Relaxed structures from a DFT study of Cl substituting for Cu at the metastable form of the coincidence interface of Al-terminated θ-CuAl2(001) with N-terminated WC-type TaN(0001)

They can include metastable forms and reference structures, such as a clean host or a free molecule. Learned potentials proposed many of the starting structures, and made any amorphous part.

A periodic cell (Al70ClCu34N60Ta45), relaxed in r2SCAN with the first 48 atoms held:
210
Lattice="6.0007 6.0007 0 -12.0015 6.0007 0 1.5466 -1.2578 23.6513" pbc="T T T"
Al -7.892 7.924 0.047
Al -6.105 5.568 0.12
Cu -2.652 1.959 0.206
Cu -4.352 3.866 0.343
Cu -5.018 10.538 0.312
Cu 1.978 3.51 0.372
Ta -8.828 6.54 19.531
Ta 0.406 1.334 19.592
Ta -2.414 2.139 19.618
Ta -5.202 2.934 19.637
Ta 2.379 3.336 19.554
Ta -8.042 3.743 19.617
Ta -0.398 4.147 19.63
Ta 4.409 5.306 19.619
Ta -6.038 5.78 19.596
Ta 1.585 6.112 19.632
Ta -4.007 7.711 19.58
Ta -6.847 8.548 19.637
Ta -4.772 10.523 19.595
Ta -3.206 4.921 19.688
Ta -1.187 6.921 19.667
N 3.502 2.132 20.94
N -4.922 4.561 20.943
N -5.625 7.399 20.919
N 1.612 0.13 20.959
N -1.195 0.928 21.035
N -3.982 1.686 20.997
N 0.813 2.938 20.982
N -1.954 3.702 20.976
N 5.672 4.163 21.024
N 2.797 4.888 21.023
N -7.68 5.395 20.961
N 0.007 5.747 20.972
N -2.795 6.582 20.977
N -3.623 9.255 21.001
N -0.79 8.56 21.191
Al 0.096 -0.261 22.008
Al -0.747 2.615 22.022
Al -6.528 4.344 21.976
Al 3.145 6.457 22.017
Al -2.45 8.074 22.05
Al -5.279 8.895 21.996
Al 3.174 0.556 22.096
Al 2.391 3.307 22.133
Cu -4.434 6.116 22.146
Al 0.831 8.003 22.429
Cu -2.296 4.646 22.769
Al 0.194 5.395 22.819
Cu -0.265 2.597 0.212
Cu -1.971 4.697 0.647
Cu 0.597 7.702 0.607
Cu 4.338 4.415 0.687
Cu -8.517 5.182 0.694
Cu -5.37 7.995 0.718
Al -10.36 6.832 0.988
Al 2.3 5.933 1.41
Al -3.257 8.957 1.646
Al -3.894 6.064 1.688
Al -1.068 0.739 1.778
Al 0.14 4.289 2.07
Al -1.275 6.985 2.05
Al -3.068 2.776 2.318
Al -5.89 3.847 2.258
Al -7.133 6.753 2.29
Al -8.861 8.759 2.381
Al -5.968 9.892 2.406
Cu 0.83 1.965 2.962
Cu -8.065 4.633 3.098
Cu -2.11 4.887 3.105
Cu 0.887 7.642 3.143
Cu 3.927 4.888 3.186
Cu -5.054 7.722 3.172
Al -9.219 6.731 4.193
Al -1.154 2.759 4.29
Al 1.805 3.926 4.44
Al 5.941 5.8 4.373
Al 2.934 6.818 4.431
Al -3.041 6.86 4.385
Al -4.12 9.838 4.357
Al -4.179 3.807 4.501
Al -6.029 5.686 4.476
Al -0.083 5.785 4.469
Al -7.234 8.668 4.52
Al -1.128 8.697 4.467
Cu 0.851 1.785 5.501
Cu -8.153 4.827 5.491
Cu -2.116 4.813 5.504
Cu -5.099 7.831 5.541
Cu 3.901 4.797 5.646
Cu 0.923 7.761 5.682
Al 2.856 2.676 6.641
Al -0.05 3.832 6.561
Al -1.153 0.887 6.695
Al -2.989 2.824 6.731
Al -6.13 3.848 6.732
Al -10.187 5.841 6.671
Al -4.18 5.772 6.655
Al -7.151 6.867 6.748
Al -3.104 8.818 6.708
Al -1.124 6.838 6.782
Al -6.176 9.814 6.771
Al 1.957 5.638 6.876
Cu -8.193 4.824 7.906
Cu -2.078 4.875 7.901
Cu -5.061 7.869 7.974
Al 1.038 7.784 8.282
Cu -4.309 4.124 8.608
Cu -2.303 1.633 8.908
Al 4.391 5.2 8.922
Al -4.867 10.52 8.943
Al 0.365 1.199 8.98
Al -8.858 6.837 9.009
Al 2.393 3.414 9.096
Al -6.142 5.85 9.1
Cu -6.624 3.378 9.18
Al -3.405 6.491 9.151
Cu -7 8.699 9.215
Cu -3.084 8.951 9.241
Cu -1.044 6.931 9.319
Cu 1.935 5.863 9.357
Cl -0.558 4.114 9.72
Al 1.959 1.732 11.244
Al -9.211 4.911 11.184
Al 5.961 5.735 11.244
Al -7.224 6.96 11.247
Al 0.478 7.296 11.234
Al -5.177 8.914 11.177
Al -0.935 2.468 11.29
Al 4.026 3.728 11.268
Al 1.289 4.564 11.339
Al 3.153 6.603 11.27
Al -2.302 8.062 11.273
Al -6.348 4.145 11.362
Al -1.676 5.37 11.352
Al -4.448 6.063 11.392
N 1.581 0.122 12.32
N 3.587 2.125 12.335
N 0.771 2.925 12.287
N -7.638 5.325 12.317
N -0.003 5.709 12.349
N -5.604 7.356 12.328
N -3.603 9.319 12.349
N -6.391 10.128 12.336
N -1.22 0.899 12.361
N -1.952 3.747 12.363
N -4.867 4.579 12.44
N 2.843 4.908 12.388
N -2.81 6.542 12.408
N 1.97 7.66 12.4
N -0.787 8.511 12.37
Ta 0.381 1.329 13.806
Ta -2.435 2.145 13.784
Ta -5.193 2.926 13.796
Ta 2.393 3.318 13.814
Ta -8.015 3.726 13.816
Ta -0.408 4.124 13.814
Ta -3.215 4.908 13.806
Ta 4.393 5.327 13.829
Ta -6.026 5.741 13.831
Ta 1.593 6.118 13.835
Ta -8.82 6.525 13.797
Ta -1.2 6.926 13.848
Ta -4.007 7.737 13.826
Ta -6.806 8.533 13.806
Ta -4.809 10.529 13.801
N 1.583 0.129 15.233
N -1.219 0.936 15.246
N -4.014 1.732 15.249
N 3.589 2.131 15.234
N 0.784 2.927 15.242
N -2.016 3.732 15.245
N 5.593 4.131 15.245
N -7.622 5.328 15.246
N -3.611 9.333 15.248
N -4.815 4.532 15.251
N 2.794 4.927 15.255
N -0.016 5.732 15.269
N -2.812 6.526 15.265
N -5.612 7.34 15.252
N -0.806 8.534 15.259
Ta 0.385 1.329 16.696
Ta -2.411 2.131 16.712
Ta -5.209 2.93 16.723
Ta 2.389 3.331 16.695
Ta -8.004 3.724 16.712
Ta -0.413 4.13 16.718
Ta -3.21 4.927 16.73
Ta 4.394 5.332 16.712
Ta -6.009 5.73 16.71
Ta 1.591 6.132 16.723
Ta -8.812 6.528 16.683
Ta -1.206 6.929 16.736
Ta -4.005 7.723 16.711
Ta -6.809 8.532 16.705
Ta -4.809 10.527 16.7
N 1.578 0.134 18.109
N -1.212 0.931 18.132
N 3.586 2.139 18.106
N 0.783 2.929 18.119
N 5.592 4.133 18.137
N 2.798 4.937 18.133
N -7.617 5.333 18.121
N -5.627 7.347 18.123
N -3.607 9.33 18.127
N -4.014 1.738 18.153
N -2.018 3.735 18.159
N -4.813 4.535 18.16
N -0.012 5.738 18.157
N -2.801 6.516 18.162
N -0.808 8.537 18.158

A periodic cell (Al70ClCu34N60Ta45), relaxed in r2SCAN with the first 48 atoms held:
210
Lattice="6.0007 6.0007 0 -12.0015 6.0007 0 1.5466 -1.2578 23.6513" pbc="T T T"
Al -7.892 7.924 0.047
Al -6.105 5.568 0.12
Cu -2.652 1.959 0.206
Cu -4.352 3.866 0.343
Cu -5.018 10.538 0.312
Cu 1.978 3.51 0.372
Ta -8.828 6.54 19.531
Ta 0.406 1.334 19.592
Ta -2.414 2.139 19.618
Ta -5.202 2.934 19.637
Ta 2.379 3.336 19.554
Ta -8.042 3.743 19.617
Ta -0.398 4.147 19.63
Ta 4.409 5.306 19.619
Ta -6.038 5.78 19.596
Ta 1.585 6.112 19.632
Ta -4.007 7.711 19.58
Ta -6.847 8.548 19.637
Ta -4.772 10.523 19.595
Ta -3.206 4.921 19.688
Ta -1.187 6.921 19.667
N 3.502 2.132 20.94
N -4.922 4.561 20.943
N -5.625 7.399 20.919
N 1.612 0.13 20.959
N -1.195 0.928 21.035
N -3.982 1.686 20.997
N 0.813 2.938 20.982
N -1.954 3.702 20.976
N 5.672 4.163 21.024
N 2.797 4.888 21.023
N -7.68 5.395 20.961
N 0.007 5.747 20.972
N -2.795 6.582 20.977
N -3.623 9.255 21.001
N -0.79 8.56 21.191
Al 0.096 -0.261 22.008
Al -0.747 2.615 22.022
Al -6.528 4.344 21.976
Al 3.145 6.457 22.017
Al -2.45 8.074 22.05
Al -5.279 8.895 21.996
Al 3.174 0.556 22.096
Al 2.391 3.307 22.133
Cu -4.434 6.116 22.146
Al 0.831 8.003 22.429
Cu -2.296 4.646 22.769
Al 0.194 5.395 22.819
Cu -0.278 2.61 0.22
Cu 0.615 7.695 0.6
Cu 4.353 4.396 0.691
Cu -1.937 4.688 0.662
Cu -8.522 5.211 0.689
Cu -5.353 7.985 0.707
Al -10.372 6.844 1.004
Al 2.323 5.919 1.399
Al -3.226 8.957 1.613
Al -3.857 6.035 1.692
Al -1.044 0.716 1.78
Al 0.199 4.25 2.133
Al -1.239 6.987 2.055
Al -2.994 2.793 2.318
Al -5.834 3.826 2.268
Al -7.131 6.766 2.301
Al -8.873 8.753 2.392
Al -5.937 9.875 2.402
Cu 0.855 1.913 3.05
Cu -8.018 4.62 3.079
Cu -2.02 4.888 3.132
Cu 0.948 7.603 3.119
Cu -5.016 7.709 3.133
Cu 3.966 4.864 3.182
Al -9.174 6.711 4.248
Al -4.069 9.823 4.316
Al -1.09 2.77 4.386
Al 6.001 5.771 4.396
Al -3.012 6.847 4.361
Al 3.006 6.801 4.394
Al -1.069 8.674 4.439
Al -4.104 3.83 4.469
Al 1.843 3.862 4.531
Al -5.973 5.675 4.465
Al 0.007 5.746 4.539
Al -7.191 8.653 4.499
Cu -8.088 4.791 5.474
Cu -2.039 4.843 5.526
Cu -5.046 7.805 5.503
Cu 0.915 1.732 5.589
Cu 3.968 4.776 5.631
Cu 1.005 7.739 5.634
Al -3.065 8.793 6.632
Al -1.138 0.844 6.701
Al 2.966 2.648 6.685
Al -2.914 2.874 6.667
Al -5.979 3.822 6.681
Al -4.064 5.782 6.7
Al -6.104 9.783 6.748
Al 2.015 5.581 6.828
Al -10.122 5.77 6.762
Al -7.026 6.919 6.753
Al -1.11 6.92 6.805
Al -0.024 3.658 6.854
Cu -7.942 4.926 7.803
Cu -1.941 4.87 7.944
Cu -4.979 7.907 7.966
Al 1.244 7.762 8.161
Cu -4.02 4.105 8.823
Cu -2.203 1.993 8.926
Al 0.327 1.427 8.998
Al 4.273 5.355 8.964
Al -8.868 6.875 9.001
Al -5.089 10.554 9.01
Cu -6.224 3.258 9.13
Al 2.249 3.439 9.088
Al -5.933 5.873 9.067
Al -3.239 6.603 9.115
Cu -6.974 8.729 9.195
Cu -0.242 3.943 9.345
Cu 1.81 5.837 9.338
Cu -0.764 6.623 9.302
Cl -2.381 9.603 9.699
Al 3.965 3.734 11.247
Al -1.574 5.212 11.228
Al 5.923 5.79 11.233
Al -7.223 6.944 11.213
Al 0.476 7.338 11.243
Al -5.28 8.947 11.22
Al 1.938 1.756 11.266
Al -0.899 2.581 11.268
Al 1.159 4.544 11.321
Al -9.319 5.022 11.293
Al -4.412 6.071 11.348
Al 3.129 6.597 11.26
Al -2.357 7.926 11.294
Al -6.278 4.16 11.351
N -1.234 0.942 12.332
N 3.579 2.12 12.339
N 5.575 4.146 12.335
N -7.64 5.32 12.283
N -5.618 7.347 12.324
N -0.819 8.527 12.304
N -3.627 9.305 12.267
N 1.548 0.146 12.363
N 0.789 2.917 12.374
N -1.957 3.745 12.414
N -4.853 4.596 12.447
N 2.798 4.912 12.364
N -0.011 5.726 12.392
N -2.796 6.473 12.404
N 1.968 7.673 12.397
Ta 0.371 1.333 13.82
Ta -2.438 2.147 13.783
Ta -5.202 2.93 13.788
Ta 2.387 3.324 13.823
Ta -0.41 4.128 13.84
Ta -3.213 4.905 13.809
Ta 4.377 5.336 13.814
Ta -6.034 5.743 13.823
Ta 1.586 6.124 13.834
Ta -8.825 6.529 13.806
Ta -1.207 6.922 13.832
Ta -4.018 7.731 13.81
Ta -6.821 8.534 13.805
Ta -2.025 9.725 13.785
Ta -4.829 10.527 13.804
N 1.576 0.127 15.238
N -1.228 0.937 15.249
N -4.022 1.736 15.25
N 3.585 2.13 15.239
N 5.581 4.133 15.242
N -4.822 4.533 15.25
N -7.628 5.323 15.236
N -5.619 7.34 15.246
N -0.817 8.537 15.245
N -3.618 9.331 15.232
N 0.782 2.928 15.258
N -2.022 3.732 15.259
N 2.788 4.933 15.256
N -0.021 5.739 15.276
N -2.817 6.525 15.259
Ta 0.38 1.329 16.701
Ta -2.416 2.132 16.713
Ta -5.216 2.932 16.718
Ta 2.386 3.332 16.698
Ta -8.01 3.723 16.702
Ta -0.417 4.133 16.725
Ta -3.215 4.928 16.731
Ta 4.389 5.333 16.71
Ta -6.013 5.729 16.706
Ta 1.587 6.135 16.723
Ta -8.816 6.526 16.684
Ta -1.212 6.932 16.731
Ta -4.01 7.724 16.703
Ta -6.812 8.532 16.704
Ta -4.814 10.526 16.698
N 1.576 0.132 18.11
N -1.216 0.931 18.134
N 3.585 2.139 18.107
N 0.782 2.93 18.122
N 5.59 4.133 18.137
N 2.796 4.938 18.134
N -7.619 5.331 18.119
N -5.628 7.346 18.12
N -3.609 9.329 18.124
N -4.017 1.74 18.154
N -2.021 3.736 18.162
N -4.817 4.535 18.16
N -0.015 5.74 18.158
N -2.804 6.517 18.16
N -0.812 8.539 18.155

A periodic cell (Al70ClCu34N60Ta45), relaxed in r2SCAN with the first 48 atoms held:
210
Lattice="6.0007 6.0007 0 -12.0015 6.0007 0 1.5466 -1.2578 23.6513" pbc="T T T"
Al -7.892 7.924 0.047
Al -6.105 5.568 0.12
Cu -2.652 1.959 0.206
Cu -4.352 3.866 0.343
Cu -5.018 10.538 0.312
Cu 1.978 3.51 0.372
Ta -8.828 6.54 19.531
Ta 0.406 1.334 19.592
Ta -2.414 2.139 19.618
Ta -5.202 2.934 19.637
Ta 2.379 3.336 19.554
Ta -8.042 3.743 19.617
Ta -0.398 4.147 19.63
Ta 4.409 5.306 19.619
Ta -6.038 5.78 19.596
Ta 1.585 6.112 19.632
Ta -4.007 7.711 19.58
Ta -6.847 8.548 19.637
Ta -4.772 10.523 19.595
Ta -3.206 4.921 19.688
Ta -1.187 6.921 19.667
N 3.502 2.132 20.94
N -4.922 4.561 20.943
N -5.625 7.399 20.919
N 1.612 0.13 20.959
N -1.195 0.928 21.035
N -3.982 1.686 20.997
N 0.813 2.938 20.982
N -1.954 3.702 20.976
N 5.672 4.163 21.024
N 2.797 4.888 21.023
N -7.68 5.395 20.961
N 0.007 5.747 20.972
N -2.795 6.582 20.977
N -3.623 9.255 21.001
N -0.79 8.56 21.191
Al 0.096 -0.261 22.008
Al -0.747 2.615 22.022
Al -6.528 4.344 21.976
Al 3.145 6.457 22.017
Al -2.45 8.074 22.05
Al -5.279 8.895 21.996
Al 3.174 0.556 22.096
Al 2.391 3.307 22.133
Cu -4.434 6.116 22.146
Al 0.831 8.003 22.429
Cu -2.296 4.646 22.769
Al 0.194 5.395 22.819
Cu -0.275 2.624 0.241
Cu 0.557 7.709 0.601
Cu 4.327 4.417 0.682
Cu -1.988 4.703 0.668
Cu -8.528 5.179 0.699
Cu -5.39 7.987 0.732
Al -10.37 6.835 1.011
Al 2.276 5.945 1.378
Al -3.274 8.945 1.645
Al -3.934 6.042 1.725
Al -1.089 0.743 1.77
Al 0.117 4.327 2.119
Al -1.327 6.958 2.057
Al -5.958 3.8 2.239
Al -3.123 2.755 2.315
Al -7.17 6.747 2.294
Al -8.888 8.767 2.399
Al -5.988 9.89 2.402
Cu 0.797 1.98 2.992
Cu -8.113 4.625 3.113
Cu 0.821 7.585 3.143
Cu -2.16 4.862 3.151
Cu 3.898 4.894 3.173
Cu -5.091 7.723 3.183
Al -9.248 6.726 4.191
Al -1.196 2.77 4.328
Al 5.92 5.808 4.338
Al -3.114 6.824 4.429
Al 2.875 6.809 4.392
Al -4.166 9.807 4.388
Al -4.253 3.807 4.468
Al 1.742 3.934 4.509
Al -6.089 5.677 4.485
Al -7.252 8.66 4.518
Al -1.197 8.689 4.476
Al -0.157 5.754 4.583
Cu 0.817 1.804 5.516
Cu -8.217 4.803 5.514
Cu -2.203 4.78 5.584
Cu 3.853 4.782 5.614
Cu -5.144 7.811 5.565
Cu 0.834 7.778 5.697
Al -2.979 2.653 6.514
Al -10.232 5.86 6.63
Al -1.093 0.743 6.705
Al 2.866 2.669 6.652
Al -4.267 5.718 6.737
Al -0.156 3.697 6.823
Al -6.253 3.854 6.782
Al -7.199 6.827 6.764
Al -1.24 6.811 6.84
Al -3.153 8.782 6.81
Al -6.246 9.815 6.808
Al 1.93 5.71 6.876
Cu -8.35 4.852 7.949
Cu -2.169 4.767 8.008
Cu -5.188 7.832 7.983
Al 0.972 7.944 8.271
Cu -2.36 1.577 8.7
Al -5.013 10.816 8.929
Al 0.246 1.548 9.016
Al 4.283 5.255 9.011
Al -6.109 5.63 9.016
Al -8.907 6.929 8.996
Al 2.243 3.482 9.079
Al -3.298 6.712 9.054
Cu -7.07 8.78 9.182
Cu -1.007 9.161 9.172
Cu -0.193 4.067 9.316
Cu -0.853 6.591 9.333
Cu 1.76 5.927 9.355
Cu -3.457 9.107 9.368
Cl -3.534 3.492 9.739
Al -9.21 4.912 11.193
Al 5.937 5.794 11.235
Al -7.223 6.97 11.202
Al -2.284 8.038 11.219
Al -5.2 8.944 11.187
Al 1.971 1.732 11.272
Al -0.809 2.61 11.302
Al 4.005 3.728 11.268
Al -6.354 4.13 11.318
Al 1.189 4.54 11.325
Al -1.553 5.253 11.276
Al -4.412 6.064 11.332
Al 3.135 6.532 11.3
Al 0.482 7.271 11.283
N -1.223 0.947 12.318
N -7.625 5.326 12.282
N -10.412 6.119 12.315
N -2.776 6.512 12.347
N -5.598 7.349 12.272
N -8.404 8.125 12.335
N -0.774 8.501 12.346
N -6.388 10.136 12.318
N 0.822 2.918 12.378
N -1.923 3.744 12.413
N -4.866 4.582 12.411
N 2.818 4.897 12.375
N 0.017 5.711 12.413
N 1.988 7.655 12.406
N -3.598 9.326 12.363
Ta 0.391 1.327 13.814
Ta -2.421 2.147 13.781
Ta -5.182 2.929 13.784
Ta 2.408 3.319 13.829
Ta -8.006 3.722 13.802
Ta -3.203 4.91 13.784
Ta 4.4 5.332 13.816
Ta -6.015 5.738 13.804
Ta 1.605 6.119 13.849
Ta -8.807 6.523 13.791
Ta -1.196 6.922 13.835
Ta -3.996 7.731 13.799
Ta -6.796 8.531 13.795
Ta -4.801 10.527 13.795
Ta -0.393 4.125 13.852
N 1.592 0.125 15.232
N -1.213 0.935 15.245
N 3.602 2.126 15.233
N 5.599 4.13 15.237
N -4.808 4.534 15.238
N -7.612 5.325 15.235
N -5.603 7.337 15.236
N -3.604 9.329 15.236
N -4.006 1.736 15.252
N 0.797 2.922 15.258
N -2.011 3.732 15.253
N 2.805 4.928 15.26
N -0.009 5.738 15.281
N -2.807 6.525 15.251
N -0.8 8.533 15.25
Ta 0.391 1.326 16.699
Ta -2.407 2.131 16.713
Ta -5.206 2.932 16.717
Ta 2.397 3.329 16.699
Ta -7.999 3.723 16.704
Ta -0.409 4.131 16.727
Ta -3.207 4.929 16.724
Ta 4.4 5.331 16.71
Ta -6.004 5.729 16.7
Ta 1.597 6.134 16.727
Ta -8.805 6.525 16.68
Ta -1.203 6.931 16.731
Ta -4.001 7.722 16.7
Ta -6.802 8.53 16.699
Ta -4.803 10.525 16.696
N 1.582 0.132 18.109
N -1.21 0.93 18.133
N 3.591 2.138 18.106
N 0.787 2.928 18.122
N 5.595 4.132 18.135
N 2.802 4.937 18.134
N -7.613 5.332 18.118
N -5.623 7.345 18.118
N -3.604 9.328 18.123
N -4.012 1.739 18.154
N -2.017 3.736 18.16
N -4.811 4.536 18.157
N -0.01 5.74 18.159
N -2.8 6.516 18.159
N -0.806 8.538 18.155

A periodic cell (Al70ClCu34N60Ta45), relaxed in r2SCAN with the first 48 atoms held:
210
Lattice="6.0007 6.0007 0 -12.0015 6.0007 0 1.5466 -1.2578 23.6513" pbc="T T T"
Al -7.892 7.924 0.047
Al -6.105 5.568 0.12
Cu -2.652 1.959 0.206
Cu -4.352 3.866 0.343
Cu -5.018 10.538 0.312
Cu 1.978 3.51 0.372
Ta -8.828 6.54 19.531
Ta 0.406 1.334 19.592
Ta -2.414 2.139 19.618
Ta -5.202 2.934 19.637
Ta 2.379 3.336 19.554
Ta -8.042 3.743 19.617
Ta -0.398 4.147 19.63
Ta 4.409 5.306 19.619
Ta -6.038 5.78 19.596
Ta 1.585 6.112 19.632
Ta -4.007 7.711 19.58
Ta -6.847 8.548 19.637
Ta -4.772 10.523 19.595
Ta -3.206 4.921 19.688
Ta -1.187 6.921 19.667
N 3.502 2.132 20.94
N -4.922 4.561 20.943
N -5.625 7.399 20.919
N 1.612 0.13 20.959
N -1.195 0.928 21.035
N -3.982 1.686 20.997
N 0.813 2.938 20.982
N -1.954 3.702 20.976
N 5.672 4.163 21.024
N 2.797 4.888 21.023
N -7.68 5.395 20.961
N 0.007 5.747 20.972
N -2.795 6.582 20.977
N -3.623 9.255 21.001
N -0.79 8.56 21.191
Al 0.096 -0.261 22.008
Al -0.747 2.615 22.022
Al -6.528 4.344 21.976
Al 3.145 6.457 22.017
Al -2.45 8.074 22.05
Al -5.279 8.895 21.996
Al 3.174 0.556 22.096
Al 2.391 3.307 22.133
Cu -4.434 6.116 22.146
Al 0.831 8.003 22.429
Cu -2.296 4.646 22.769
Al 0.194 5.395 22.819
Cu -0.276 2.621 0.242
Cu 0.56 7.713 0.602
Cu 4.324 4.418 0.68
Cu -1.987 4.705 0.664
Cu -8.531 5.174 0.696
Cu -5.395 7.985 0.735
Al -10.373 6.833 1.007
Al 2.27 5.949 1.389
Al -3.283 8.944 1.644
Al -3.931 6.052 1.718
Al -1.098 0.744 1.776
Al 0.115 4.33 2.119
Al -1.317 6.972 2.058
Al -5.971 3.807 2.236
Al -3.126 2.761 2.313
Al -7.182 6.739 2.293
Al -8.897 8.761 2.397
Al -5.995 9.887 2.401
Cu 0.788 1.979 2.984
Cu -8.133 4.622 3.114
Cu -2.161 4.88 3.132
Cu 3.888 4.891 3.169
Cu 0.822 7.613 3.162
Cu -5.106 7.717 3.188
Al -9.257 6.722 4.201
Al -1.203 2.779 4.316
Al 5.909 5.799 4.342
Al -3.125 6.834 4.43
Al 2.875 6.813 4.39
Al -4.185 9.8 4.396
Al -4.262 3.816 4.458
Al 1.728 3.931 4.5
Al -6.109 5.67 4.485
Al -7.266 8.66 4.509
Al -1.2 8.695 4.481
Al -0.154 5.769 4.592
Cu 0.813 1.794 5.502
Cu -8.24 4.798 5.518
Cu -2.213 4.795 5.549
Cu 3.822 4.789 5.614
Cu -5.164 7.798 5.574
Cu 0.836 7.785 5.737
Al -2.978 2.681 6.498
Al 2.849 2.658 6.646
Al -1.107 0.756 6.687
Al -4.274 5.705 6.742
Al -10.249 5.871 6.675
Al -7.212 6.812 6.745
Al -0.191 3.66 6.816
Al -6.28 3.852 6.787
Al -1.288 6.835 6.823
Al -3.197 8.789 6.818
Al -6.262 9.818 6.764
Al 1.888 5.677 6.888
Cu -8.368 4.846 7.958
Cu -2.143 4.779 7.984
Cu -5.234 7.843 8.011
Al 0.931 7.913 8.271
Cu -1.772 2.173 8.623
Al -5.098 10.723 8.93
Al 0.487 1.445 9.015
Al 4.182 5.514 9.02
Al -6.106 5.597 9.01
Al -8.799 6.955 8.998
Al 2.3 3.511 9.078
Al -3.335 6.663 9.067
Cu -7.105 8.939 9.156
Cu -1.044 9.159 9.171
Cu -0.201 4.013 9.324
Cu -0.879 6.591 9.333
Cu 1.665 5.876 9.358
Cu -3.47 9.08 9.37
Cl -3.719 3.185 9.744
Al -0.053 -0.199 11.234
Al -9.202 4.9 11.183
Al -7.219 6.963 11.206
Al -2.279 8.03 11.216
Al -5.2 8.949 11.191
Al 1.986 1.722 11.28
Al -0.802 2.6 11.287
Al 4.005 3.735 11.271
Al -6.354 4.128 11.32
Al 1.184 4.528 11.333
Al -1.553 5.253 11.274
Al -4.407 6.061 11.341
Al 3.118 6.519 11.319
Al 0.482 7.261 11.283
N -1.219 0.953 12.314
N -7.622 5.322 12.287
N -10.401 6.113 12.319
N -5.597 7.349 12.265
N -8.399 8.125 12.336
N -0.769 8.498 12.343
N -6.389 10.143 12.315
N 0.825 2.912 12.378
N -1.929 3.74 12.398
N -4.862 4.577 12.409
N 2.817 4.891 12.379
N 0.016 5.708 12.416
N -2.774 6.514 12.355
N 1.986 7.643 12.419
N -3.595 9.325 12.364
Ta 0.394 1.327 13.815
Ta -2.419 2.145 13.78
Ta -5.18 2.925 13.785
Ta 2.41 3.317 13.831
Ta -8.003 3.721 13.802
Ta -0.395 4.122 13.848
Ta -3.202 4.908 13.784
Ta 4.403 5.333 13.816
Ta -6.013 5.736 13.804
Ta -8.803 6.52 13.793
Ta -1.195 6.921 13.837
Ta -3.994 7.731 13.8
Ta -6.794 8.531 13.794
Ta -4.798 10.527 13.796
Ta 1.605 6.114 13.856
N 1.595 0.124 15.233
N -1.211 0.935 15.245
N 3.604 2.126 15.234
N 5.601 4.13 15.236
N -4.807 4.532 15.238
N -7.609 5.324 15.236
N -5.602 7.337 15.236
N -3.602 9.328 15.236
N -4.004 1.733 15.254
N 0.798 2.922 15.258
N -2.011 3.731 15.252
N 2.808 4.926 15.261
N -0.01 5.735 15.282
N -2.806 6.524 15.251
N -0.798 8.532 15.251
Ta 0.392 1.326 16.699
Ta -2.406 2.13 16.713
Ta -5.205 2.931 16.718
Ta 2.398 3.329 16.7
Ta -7.998 3.722 16.705
Ta -0.408 4.13 16.727
Ta -3.206 4.928 16.724
Ta 4.402 5.33 16.71
Ta -6.002 5.729 16.7
Ta 1.597 6.133 16.729
Ta -8.803 6.524 16.68
Ta -1.203 6.929 16.732
Ta -4 7.722 16.701
Ta -6.8 8.53 16.699
Ta -4.802 10.524 16.696
N 1.582 0.131 18.109
N -1.209 0.93 18.132
N 3.592 2.137 18.106
N 0.787 2.928 18.122
N 5.596 4.131 18.135
N 2.803 4.936 18.134
N -7.612 5.331 18.118
N -5.622 7.345 18.118
N -3.604 9.328 18.123
N -4.011 1.739 18.154
N -2.017 3.735 18.16
N -4.811 4.535 18.157
N -0.01 5.739 18.159
N -2.8 6.516 18.159
N -0.805 8.538 18.156
